Relaxed structures from a DFT study of Br on Te's site at the intrinsic stacking fault on (111) in ZnTe (F-43m)

They can include metastable forms and reference structures, such as a clean host or a free molecule. Learned potentials proposed many of the starting structures, and made any amorphous part.

A guest at one site (BrTe95Zn96, charge +1), relaxed in r2SCAN:
192
Lattice="12.9704 -7.4884 0 0 14.9769 0 0 0 28.2747" pbc="T T T"
Te 6.489 -3.746 2.629
Te 10.81 -3.745 2.629
Te 0 0 2.63
Te 4.323 -0.001 2.629
Te 8.647 0 2.625
Te 2.161 3.744 2.629
Te 6.483 3.742 2.629
Te 10.809 3.745 2.629
Te 0 7.492 2.629
Te 4.324 7.488 2.625
Te 8.648 7.487 2.629
Te 2.163 11.233 2.629
Zn 8.651 -4.994 3.506
Zn 2.161 -1.248 3.505
Zn 6.487 -1.249 3.5
Zn 10.809 -1.247 3.5
Zn 0.001 2.495 3.505
Zn 4.321 2.494 3.506
Zn 8.646 2.495 3.5
Zn 2.162 6.242 3.5
Zn 6.484 6.239 3.5
Zn 10.81 6.241 3.505
Zn 0.001 9.988 3.506
Zn 4.325 9.984 3.5
Te 8.651 -4.995 6.163
Te 2.163 -1.249 6.163
Te 6.488 -1.249 6.153
Te 10.808 -1.246 6.153
Te 0 2.496 6.163
Te 4.32 2.494 6.163
Te 8.645 2.494 6.153
Te 2.163 6.243 6.153
Te 6.483 6.239 6.153
Te 10.808 6.24 6.163
Te 0 9.989 6.163
Te 4.326 9.982 6.153
Zn 10.812 -6.242 7.034
Zn 4.329 -2.5 7.022
Zn 8.65 -2.495 7.029
Zn 2.159 1.246 7.033
Zn 6.485 1.245 7.029
Zn 10.807 1.249 7.029
Zn 0 4.999 7.022
Zn 4.322 4.993 7.029
Zn 8.642 4.989 7.022
Zn 2.164 8.738 7.029
Zn 6.486 8.734 7.029
Zn 0 12.484 7.033
Te 10.795 -6.232 9.71
Te 4.334 -2.502 9.678
Te 8.647 -2.494 9.684
Te 6.488 1.247 9.684
Te 10.807 1.246 9.684
Te 2.176 1.256 9.71
Te 0 5.004 9.678
Te 4.324 4.995 9.684
Te 8.637 4.986 9.678
Te 2.164 8.735 9.684
Te 6.483 8.735 9.684
Te 0 12.464 9.71
Zn 0 0 10.411
Zn 6.493 -3.749 10.573
Zn 10.813 -3.721 10.56
Zn 4.342 -0.016 10.559
Zn 8.647 0 10.575
Zn 6.478 3.739 10.572
Zn 10.786 3.736 10.56
Zn 2.158 3.768 10.56
Zn 0 7.497 10.572
Zn 4.324 7.488 10.575
Zn 8.629 7.473 10.56
Zn 2.185 11.224 10.56
Te 6.493 -3.749 13.231
Te 10.832 -3.738 13.221
Br 0 0 13.245
Te 4.318 -0.024 13.221
Te 8.647 0 13.234
Te 6.477 3.739 13.231
Te 2.139 3.751 13.221
Te 10.791 3.76 13.221
Te 0 7.498 13.231
Te 4.324 7.488 13.234
Te 8.652 7.465 13.221
Te 2.18 11.249 13.221
Zn 8.649 -2.497 14.135
Zn 6.484 1.247 14.136
Zn 10.808 1.249 14.135
Zn 4.322 4.991 14.135
Zn 2.162 8.738 14.136
Zn 6.487 8.735 14.135
Zn 10.681 -6.167 14.176
Zn 4.345 -2.509 14.157
Zn 2.29 1.322 14.177
Zn 0 5.017 14.157
Zn 8.626 4.98 14.157
Zn 0 12.332 14.177
Te 10.817 -6.245 16.786
Te 4.33 -2.5 16.794
Te 8.649 -2.497 16.782
Te 2.154 1.243 16.787
Te 6.484 1.247 16.782
Te 10.809 1.25 16.782
Te 0 4.999 16.793
Te 4.322 4.991 16.782
Te 8.641 4.989 16.793
Te 2.163 8.738 16.782
Te 6.487 8.735 16.782
Te 0 12.49 16.786
Zn 6.494 -3.749 17.683
Zn 10.809 -3.733 17.681
Zn 0 0 17.69
Zn 4.334 -0.006 17.681
Zn 8.647 0 17.678
Zn 6.477 3.739 17.683
Zn 10.799 3.738 17.681
Zn 2.162 3.755 17.681
Zn 0 7.498 17.683
Zn 4.324 7.488 17.678
Zn 8.638 7.483 17.681
Zn 2.172 11.227 17.681
Te 6.486 -3.745 20.319
Te 10.808 -3.747 20.316
Te 0 0 20.318
Te 4.323 0.002 20.316
Te 8.647 0 20.315
Te 2.163 3.742 20.316
Te 6.485 3.744 20.319
Te 10.811 3.744 20.316
Te 0 7.489 20.319
Te 4.324 7.488 20.315
Te 8.649 7.49 20.316
Te 2.16 11.232 20.316
Zn 8.646 -4.992 21.207
Zn 2.166 -1.25 21.205
Zn 6.486 -1.248 21.203
Zn 10.808 -1.248 21.203
Zn 0 2.5 21.204
Zn 4.325 2.497 21.207
Zn 8.647 2.495 21.203
Zn 2.163 6.24 21.203
Zn 6.485 6.241 21.203
Zn 10.806 6.238 21.205
Zn 0 9.983 21.207
Zn 4.324 9.983 21.203
Te 8.648 -4.993 23.847
Te 2.162 -1.248 23.845
Te 6.485 -1.248 23.844
Te 10.809 -1.249 23.844
Te 0.001 2.495 23.845
Te 4.324 2.496 23.847
Te 8.648 2.496 23.844
Te 2.162 6.239 23.844
Te 6.486 6.24 23.844
Te 10.809 6.24 23.845
Te 0.001 9.985 23.847
Te 4.324 9.984 23.844
Zn 10.809 -6.241 24.729
Zn 4.325 -2.497 24.728
Zn 8.647 -2.496 24.728
Zn 2.162 1.248 24.729
Zn 6.486 1.248 24.728
Zn 10.809 1.247 24.728
Zn 0.001 4.993 24.729
Zn 4.324 4.992 24.728
Zn 8.647 4.992 24.729
Zn 2.163 8.736 24.728
Zn 6.485 8.736 24.728
Zn 0.001 12.48 24.729
Te 10.81 -6.241 27.374
Te 4.325 -2.497 27.375
Te 8.648 -2.497 27.373
Te 2.162 1.247 27.374
Te 6.485 1.247 27.373
Te 10.809 1.248 27.373
Te 0.001 4.993 27.375
Te 4.323 4.992 27.373
Te 8.647 4.991 27.375
Te 2.162 8.737 27.373
Te 6.486 8.736 27.373
Te 0.001 12.481 27.375
Zn 6.487 -3.745 28.253
Zn 10.81 -3.745 28.253
Zn 0.001 0 28.254
Zn 4.324 -0.001 28.253
Zn 8.648 0 28.25
Zn 2.162 3.744 28.253
Zn 6.484 3.743 28.253
Zn 10.809 3.744 28.253
Zn 0.001 7.49 28.253
Zn 4.324 7.488 28.25
Zn 8.648 7.488 28.253
Zn 2.162 11.233 28.253

A guest at one site (BrTe95Zn96, charge +1), relaxed in r2SCAN:
192
Lattice="12.9704 -7.4884 0 0 14.9769 0 0 0 28.2747" pbc="T T T"
Te 6.486 -3.744 2.63
Te 10.809 -3.744 2.628
Te 0.001 0 2.628
Te 4.324 0 2.628
Te 8.647 0 2.63
Te 2.162 3.744 2.628
Te 6.485 3.744 2.628
Te 10.808 3.744 2.63
Te 0.001 7.489 2.63
Te 4.323 7.489 2.63
Te 8.647 7.488 2.63
Te 2.162 11.233 2.628
Zn 8.648 -4.993 3.508
Zn 2.162 -1.248 3.508
Zn 6.485 -1.248 3.508
Zn 10.81 -1.249 3.508
Zn 0 2.496 3.508
Zn 4.324 2.496 3.508
Zn 8.646 2.496 3.508
Zn 2.162 6.24 3.508
Zn 6.485 6.24 3.508
Zn 10.809 6.241 3.508
Zn 0 9.986 3.508
Zn 4.324 9.986 3.508
Te 8.649 -4.993 6.158
Te 2.162 -1.248 6.159
Te 6.486 -1.248 6.157
Te 10.811 -1.249 6.158
Te 0.001 2.496 6.159
Te 4.324 2.496 6.159
Te 8.646 2.495 6.158
Te 2.162 6.241 6.157
Te 6.484 6.24 6.158
Te 10.809 6.24 6.157
Te 0 9.987 6.158
Te 4.324 9.987 6.158
Zn 10.81 -6.242 7.035
Zn 4.325 -2.494 7.035
Zn 8.648 -2.496 7.03
Zn 2.162 1.248 7.031
Zn 6.484 1.246 7.035
Zn 10.809 1.248 7.031
Zn 0.003 4.992 7.035
Zn 4.322 4.992 7.035
Zn 8.647 4.992 7.03
Zn 2.162 8.737 7.03
Zn 6.486 8.737 7.031
Zn 0 12.483 7.035
Te 10.811 -6.242 9.69
Te 4.324 -2.494 9.69
Te 8.646 -2.495 9.683
Te 2.162 1.248 9.693
Te 6.484 1.247 9.69
Te 10.809 1.248 9.684
Te 0.003 4.992 9.69
Te 4.322 4.992 9.69
Te 8.649 4.993 9.683
Te 2.162 8.735 9.683
Te 6.486 8.737 9.684
Te 0 12.483 9.69
Zn 6.487 -3.745 10.563
Zn 10.807 -3.743 10.558
Zn 0.002 0.001 10.568
Zn 4.322 0.001 10.569
Zn 8.649 0 10.563
Zn 2.162 3.742 10.569
Zn 6.488 3.746 10.558
Zn 10.808 3.743 10.563
Zn 0 7.49 10.563
Zn 4.324 7.49 10.563
Zn 8.646 7.488 10.563
Zn 2.162 11.23 10.558
Te 6.487 -3.746 13.228
Te 10.799 -3.739 13.223
Te 8.65 0 13.228
Te 6.495 3.749 13.223
Te 10.807 3.742 13.228
Te -0.001 7.49 13.228
Te 4.325 7.491 13.228
Te 8.645 7.488 13.228
Te 2.162 11.222 13.223
Te 4.337 -0.008 13.255
Te 2.162 3.76 13.255
Te 12.957 7.48 13.255
Zn 2.162 1.248 13.968
Zn 10.79 -6.226 14.108
Zn 8.64 -2.492 14.122
Zn 12.948 -2.488 14.109
Zn 10.809 1.248 14.122
Zn 6.504 1.263 14.108
Zn 4.346 5.001 14.108
Zn 8.654 4.996 14.122
Zn 2.162 8.728 14.122
Zn 6.485 8.736 14.122
Zn 0.003 12.457 14.108
Zn 4.32 12.457 14.108
Te 10.813 -6.218 16.769
Te 8.638 -2.491 16.779
Te 12.953 -2.511 16.769
Br 2.162 1.248 16.782
Te 10.809 1.248 16.779
Te 6.481 1.271 16.769
Te 4.341 4.977 16.769
Te 8.655 4.997 16.779
Te 2.162 8.727 16.779
Te 6.485 8.736 16.779
Te 0.022 12.473 16.769
Te 4.302 12.473 16.769
Zn 10.788 -3.732 17.697
Zn 4.453 -0.075 17.718
Zn 8.647 0.002 17.677
Zn 12.969 -0.001 17.678
Zn 10.81 3.743 17.678
Zn 6.506 3.756 17.697
Zn 2.162 3.894 17.718
Zn 12.841 7.413 17.718
Zn 4.325 7.487 17.677
Zn 8.647 7.49 17.678
Zn 2.162 11.208 17.697
Zn 6.484 11.232 17.678
Te 10.797 -3.738 20.326
Te 0.019 0.011 20.319
Te 4.305 0.011 20.319
Te 8.642 0.005 20.315
Te 12.968 -0.006 20.315
Te 2.162 3.722 20.319
Te 10.815 3.745 20.315
Te 6.496 3.75 20.326
Te 4.326 7.482 20.315
Te 8.651 7.494 20.315
Te 2.162 11.22 20.326
Te 6.478 11.234 20.315
Zn 12.949 -4.98 21.215
Zn 6.487 -1.249 21.201
Zn 10.803 -1.24 21.212
Zn 4.345 2.508 21.215
Zn 8.656 2.497 21.212
Zn 12.966 2.487 21.212
Zn 2.162 6.242 21.201
Zn 6.491 6.248 21.212
Zn 10.807 6.239 21.201
Zn 4.327 9.976 21.212
Zn 8.637 9.985 21.212
Zn 2.162 13.704 21.215
Te 8.644 -4.991 23.849
Te 2.162 -1.249 23.848
Te 6.48 -1.245 23.84
Te 10.806 -1.246 23.849
Te -0.001 2.496 23.848
Te 4.324 2.496 23.848
Te 8.65 2.497 23.849
Te 2.162 6.235 23.84
Te 6.488 6.242 23.849
Te 10.813 6.243 23.84
Te 0 9.981 23.849
Te 4.324 9.981 23.849
Zn 8.643 -2.494 24.732
Zn 12.968 -2.493 24.734
Zn 2.162 1.248 24.734
Zn 6.489 1.249 24.734
Zn 10.809 1.248 24.739
Zn 4.326 4.995 24.734
Zn 8.651 4.995 24.732
Zn 12.969 4.989 24.734
Zn 2.162 8.732 24.732
Zn 6.485 8.736 24.739
Zn 10.805 8.737 24.734
Zn 4.325 12.477 24.734
Te 10.809 -6.24 27.375
Te 4.324 -2.496 27.375
Te 8.645 -2.495 27.374
Te 2.162 1.248 27.374
Te 6.486 1.248 27.375
Te 10.809 1.248 27.379
Te 0 4.992 27.375
Te 4.324 4.992 27.375
Te 8.649 4.993 27.374
Te 2.162 8.734 27.374
Te 6.485 8.737 27.379
Te 0 12.481 27.374
Zn 6.485 -3.744 28.26
Zn 10.808 -3.743 28.256
Zn 0 0 28.257
Zn 4.324 0 28.257
Zn 8.647 0 28.26
Zn 2.162 3.745 28.257
Zn 6.487 3.745 28.256
Zn 10.809 3.745 28.26
Zn 0.001 7.488 28.26
Zn 4.323 7.488 28.26
Zn 8.648 7.488 28.26
Zn 2.162 11.231 28.256

A guest at one site (BrTe95Zn96, charge +1), relaxed in r2SCAN:
192
Lattice="12.9704 -7.4884 0 0 14.9769 0 0 0 28.2747" pbc="T T T"
Te 6.487 -3.746 2.624
Te 10.813 -3.746 2.633
Te -0.001 0 2.631
Te 4.324 0 2.631
Te 8.65 -0.001 2.624
Te 2.162 3.745 2.631
Te 6.481 3.742 2.633
Te 10.807 3.743 2.624
Te 0 7.491 2.624
Te 4.324 7.491 2.624
Te 8.645 7.488 2.624
Te 2.162 11.237 2.633
Zn 6.49 -1.251 3.493
Zn 2.162 -1.243 3.502
Zn 10.811 -1.247 3.5
Zn 0.004 2.494 3.502
Zn 4.319 2.494 3.502
Zn 8.647 2.494 3.5
Zn 12.969 2.498 3.5
Zn 2.162 6.246 3.493
Zn 6.483 6.241 3.5
Zn 10.804 6.238 3.493
Zn 4.326 9.986 3.5
Zn 8.648 9.982 3.5
Te 6.495 -1.254 6.15
Te 10.799 6.235 6.15
Te 2.162 6.252 6.15
Te 12.958 -4.985 6.176
Te 10.809 -1.246 6.155
Te 4.336 2.503 6.176
Te 8.649 2.495 6.155
Te 12.968 2.495 6.155
Te 6.485 6.243 6.155
Te 4.326 9.984 6.155
Te 8.645 9.983 6.155
Te 2.162 13.715 6.176
Zn 2.162 1.248 6.884
Zn 4.346 -2.502 7.024
Zn 8.656 -2.501 7.038
Zn 6.502 1.232 7.024
Zn 10.809 1.248 7.041
Zn 0.006 5.015 7.024
Zn 4.318 5.015 7.024
Zn 8.638 4.987 7.038
Zn 12.948 4.986 7.024
Zn 2.162 8.747 7.038
Zn 6.485 8.737 7.041
Zn 10.792 8.72 7.024
Te 10.814 -6.221 9.677
Te 8.641 -2.493 9.687
Te 12.957 -2.51 9.677
Br 2.162 1.248 9.697
Te 10.809 1.248 9.69
Te 6.48 1.267 9.677
Te 4.337 4.979 9.677
Te 8.653 4.996 9.687
Te 2.162 8.73 9.687
Te 6.485 8.737 9.69
Te 0.019 12.476 9.677
Te 4.305 12.476 9.677
Zn 6.486 -3.744 10.588
Zn 10.791 -3.734 10.604
Zn 4.452 -0.074 10.634
Zn 8.647 0 10.588
Zn 10.809 3.745 10.588
Zn 6.503 3.755 10.604
Zn 2.162 3.893 10.634
Zn 12.842 7.414 10.634
Zn 0.001 7.489 10.588
Zn 4.323 7.489 10.588
Zn 8.647 7.488 10.588
Zn 2.162 11.212 10.604
Te 6.484 -3.744 13.235
Te 10.804 -3.741 13.243
Te 0.008 0.005 13.242
Te 4.315 0.005 13.242
Te 8.646 0.001 13.235
Te 2.162 3.735 13.242
Te 6.49 3.747 13.243
Te 10.81 3.745 13.235
Te 0 7.487 13.235
Te 4.324 7.487 13.235
Te 8.648 7.489 13.235
Te 2.162 11.227 13.243
Zn 10.798 -6.234 14.139
Zn 8.64 -2.492 14.141
Zn 12.96 -2.49 14.139
Zn 10.809 1.248 14.137
Zn 6.496 1.254 14.139
Zn 4.334 4.998 14.139
Zn 8.654 4.996 14.141
Zn 2.162 8.728 14.141
Zn 6.485 8.736 14.137
Zn 0 12.469 14.139
Zn 4.323 12.469 14.139
Zn 2.162 1.248 14.151
Te 10.809 -6.241 16.783
Te 4.324 -2.495 16.783
Te 8.647 -2.496 16.785
Te 2.162 1.248 16.787
Te 6.485 1.247 16.783
Te 10.809 1.248 16.783
Te 0.001 4.993 16.783
Te 4.323 4.993 16.783
Te 8.648 4.993 16.785
Te 2.162 8.736 16.785
Te 6.485 8.737 16.783
Te 0 12.482 16.783
Zn 6.486 -3.745 17.676
Zn 10.809 -3.744 17.674
Zn 4.327 -0.002 17.678
Zn 8.649 0 17.676
Zn 2.162 3.748 17.678
Zn 6.485 3.744 17.674
Zn 10.808 3.743 17.676
Zn 0 7.49 17.676
Zn 4.324 7.49 17.676
Zn 8.646 7.488 17.676
Zn 12.967 7.487 17.678
Zn 2.162 11.233 17.674
Te 6.485 -3.744 20.315
Te 10.809 -3.744 20.314
Te 0 0 20.316
Te 4.324 0 20.316
Te 8.647 0 20.315
Te 2.162 3.744 20.316
Te 6.485 3.744 20.314
Te 10.809 3.744 20.315
Te 0 7.488 20.315
Te 4.324 7.488 20.315
Te 8.647 7.489 20.315
Te 2.162 11.233 20.314
Zn 8.647 -4.992 21.198
Zn 2.162 -1.249 21.198
Zn 6.486 -1.248 21.199
Zn 10.809 -1.248 21.198
Zn -0.001 2.497 21.198
Zn 4.325 2.497 21.198
Zn 8.647 2.497 21.198
Zn 2.162 6.241 21.199
Zn 6.486 6.24 21.198
Zn 10.808 6.24 21.199
Zn 0.001 9.985 21.198
Zn 4.323 9.985 21.198
Te 8.648 -4.992 23.843
Te 2.162 -1.248 23.844
Te 6.486 -1.248 23.845
Te 10.809 -1.248 23.843
Te 0 2.496 23.844
Te 4.324 2.496 23.844
Te 8.646 2.496 23.843
Te 2.162 6.241 23.845
Te 6.485 6.24 23.843
Te 10.808 6.24 23.845
Te 0 9.985 23.843
Te 4.323 9.985 23.843
Zn 10.809 -6.24 24.723
Zn 4.324 -2.496 24.723
Zn 8.649 -2.497 24.723
Zn 2.162 1.248 24.722
Zn 6.485 1.248 24.723
Zn 10.809 1.248 24.72
Zn 0.001 4.992 24.723
Zn 4.323 4.992 24.723
Zn 8.646 4.992 24.723
Zn 2.162 8.738 24.723
Zn 6.485 8.737 24.72
Zn 0 12.481 24.723
Te 10.809 -6.241 27.374
Te 4.324 -2.495 27.374
Te 8.65 -2.498 27.374
Te 2.162 1.248 27.373
Te 6.485 1.247 27.374
Te 10.809 1.248 27.369
Te 0.001 4.992 27.374
Te 4.323 4.992 27.374
Te 8.644 4.991 27.374
Te 2.162 8.74 27.374
Te 6.485 8.737 27.369
Te 0 12.482 27.374
Zn 6.487 -3.745 28.245
Zn 0.001 0.001 28.248
Zn 4.323 0.001 28.248
Zn 8.649 -0.001 28.245
Zn 2.162 3.744 28.248
Zn 10.808 3.744 28.245
Zn 0 7.49 28.245
Zn 4.324 7.49 28.245
Zn 8.646 7.488 28.245
Zn 10.812 -3.746 28.251
Zn 6.482 3.743 28.251
Zn 2.162 11.236 28.251

A guest at one site (BrTe95Zn96, charge +1), relaxed in r2SCAN:
192
Lattice="12.9704 -7.4884 0 0 14.9769 0 0 0 28.2747" pbc="T T T"
Te 10.795 -3.757 2.616
Te 6.479 -3.74 2.628
Br 0 0.001 2.632
Te 4.319 0.019 2.616
Te 8.647 0.001 2.629
Te 2.175 3.732 2.616
Te 6.491 3.748 2.628
Te 10.827 3.74 2.616
Te 0 7.482 2.628
Te 4.324 7.489 2.629
Te 8.652 7.508 2.617
Te 2.144 11.228 2.616
Zn 8.63 -4.981 3.537
Zn 6.486 -1.247 3.523
Zn 10.808 -1.247 3.523
Zn 4.341 2.507 3.537
Zn 8.647 2.497 3.523
Zn 2.162 6.241 3.523
Zn 6.485 6.241 3.523
Zn 0 9.965 3.537
Zn 4.324 9.985 3.523
Zn 2.29 -1.321 3.569
Zn 0 2.644 3.568
Zn 10.681 6.167 3.569
Te 8.637 -4.986 6.169
Te 10.807 -1.253 6.161
Te 2.143 -1.236 6.169
Te 6.481 -1.243 6.161
Te 0 2.475 6.169
Te 4.333 2.503 6.169
Te 8.653 2.498 6.161
Te 2.164 6.235 6.161
Te 6.489 6.246 6.161
Te 10.828 6.252 6.169
Te 0 9.974 6.169
Te 4.318 9.986 6.161
Zn 4.326 -2.497 7.049
Zn 0 4.996 7.048
Zn 8.645 4.992 7.049
Zn 10.787 -6.227 7.063
Zn 8.642 -2.489 7.058
Zn 6.494 1.25 7.058
Zn 10.805 1.241 7.058
Zn 2.184 1.262 7.063
Zn 4.329 5 7.058
Zn 2.165 8.73 7.058
Zn 6.477 8.738 7.058
Zn 0 12.456 7.063
Te 10.808 -6.239 9.695
Te 4.319 -2.493 9.687
Te 8.645 -2.494 9.694
Te 2.163 1.249 9.695
Te 10.809 1.246 9.694
Te 6.488 1.25 9.694
Te 0 4.988 9.687
Te 4.326 4.995 9.694
Te 8.652 4.996 9.687
Te 2.162 8.734 9.694
Te 6.483 8.739 9.694
Te 0 12.48 9.695
Zn 6.482 -3.742 10.583
Zn 10.807 -3.74 10.585
Zn 0 0.001 10.585
Zn 4.327 0.001 10.585
Zn 8.647 0.001 10.589
Zn 2.164 3.748 10.585
Zn 6.489 3.747 10.583
Zn 10.807 3.742 10.585
Zn 0 7.485 10.583
Zn 4.324 7.489 10.589
Zn 8.643 7.489 10.585
Zn 2.163 11.23 10.585
Te 6.484 -3.743 13.233
Te 10.809 -3.743 13.235
Te 0 0.001 13.234
Te 4.324 0.001 13.235
Te 8.647 0.001 13.237
Te 2.162 3.745 13.235
Te 6.487 3.746 13.233
Te 10.808 3.745 13.235
Te 0 7.487 13.233
Te 4.323 7.489 13.237
Te 8.647 7.489 13.235
Te 2.162 11.233 13.235
Zn 10.808 -6.239 14.127
Zn 4.323 -2.495 14.129
Zn 8.646 -2.496 14.127
Zn 2.162 1.249 14.127
Zn 6.485 1.25 14.127
Zn 10.809 1.248 14.127
Zn 0 4.993 14.129
Zn 4.324 4.992 14.127
Zn 8.647 4.993 14.129
Zn 2.16 8.737 14.127
Zn 6.485 8.738 14.127
Zn 0 12.481 14.127
Te 10.809 -6.24 16.78
Te 4.324 -2.496 16.782
Te 8.647 -2.496 16.78
Te 2.162 1.249 16.78
Te 6.484 1.249 16.78
Te 10.809 1.25 16.78
Te 0 4.994 16.782
Te 4.323 4.992 16.78
Te 8.646 4.993 16.782
Te 2.161 8.738 16.78
Te 6.486 8.737 16.78
Te 0 12.482 16.78
Zn 6.487 -3.744 17.665
Zn 10.809 -3.744 17.664
Zn 0 0.001 17.663
Zn 4.323 0.001 17.664
Zn 8.647 0.001 17.661
Zn 2.162 3.745 17.664
Zn 6.484 3.744 17.665
Zn 10.809 3.746 17.664
Zn 0 7.491 17.665
Zn 4.324 7.489 17.661
Zn 8.648 7.489 17.664
Zn 2.162 11.234 17.664
Te 6.488 -3.745 20.313
Te 10.809 -3.743 20.313
Te 0 0.001 20.312
Te 4.323 0 20.313
Te 8.647 0.001 20.309
Te 2.161 3.745 20.313
Te 6.482 3.743 20.313
Te 10.808 3.746 20.313
Te 0 7.493 20.313
Te 4.324 7.489 20.309
Te 8.647 7.489 20.313
Te 2.162 11.234 20.313
Zn 8.65 -4.993 21.191
Zn 2.161 -1.247 21.187
Zn 6.487 -1.248 21.185
Zn 10.809 -1.246 21.185
Zn 0 2.496 21.187
Zn 4.321 2.495 21.19
Zn 8.646 2.496 21.185
Zn 2.162 6.243 21.185
Zn 6.484 6.241 21.185
Zn 10.809 6.242 21.187
Zn 0 9.989 21.19
Zn 4.325 9.985 21.185
Te 8.651 -4.994 23.847
Te 2.163 -1.248 23.845
Te 6.488 -1.248 23.838
Te 10.808 -1.245 23.838
Te 0 2.498 23.845
Te 4.32 2.495 23.847
Te 8.645 2.495 23.838
Te 2.162 6.244 23.838
Te 6.483 6.241 23.838
Te 10.808 6.241 23.845
Te 0 9.99 23.847
Te 4.325 9.984 23.838
Zn 10.813 -6.242 24.715
Zn 4.328 -2.498 24.707
Zn 8.649 -2.495 24.714
Zn 2.158 1.246 24.715
Zn 6.485 1.247 24.714
Zn 10.807 1.25 24.714
Zn 0 4.999 24.707
Zn 4.321 4.994 24.714
Zn 8.642 4.99 24.707
Zn 2.164 8.739 24.714
Zn 6.486 8.735 24.714
Zn 0 12.487 24.716
Te 10.797 -6.233 27.39
Te 4.333 -2.501 27.364
Te 8.647 -2.493 27.369
Te 6.487 1.248 27.369
Te 10.807 1.248 27.369
Te 2.174 1.256 27.39
Te 0 5.005 27.364
Te 4.323 4.995 27.369
Te 8.637 4.987 27.364
Te 2.164 8.736 27.369
Te 6.484 8.736 27.369
Te 0 12.468 27.39
Zn 0 0.001 28.1
Zn 10.815 -3.721 28.238
Zn 4.34 -0.015 28.238
Zn 10.787 3.739 28.238
Zn 2.156 3.767 28.238
Zn 8.631 7.473 28.238
Zn 2.184 11.228 28.238
Zn 6.494 -3.748 28.253
Zn 8.647 0.001 28.254
Zn 6.477 3.74 28.253
Zn 0 7.499 28.253
Zn 4.324 7.489 28.254
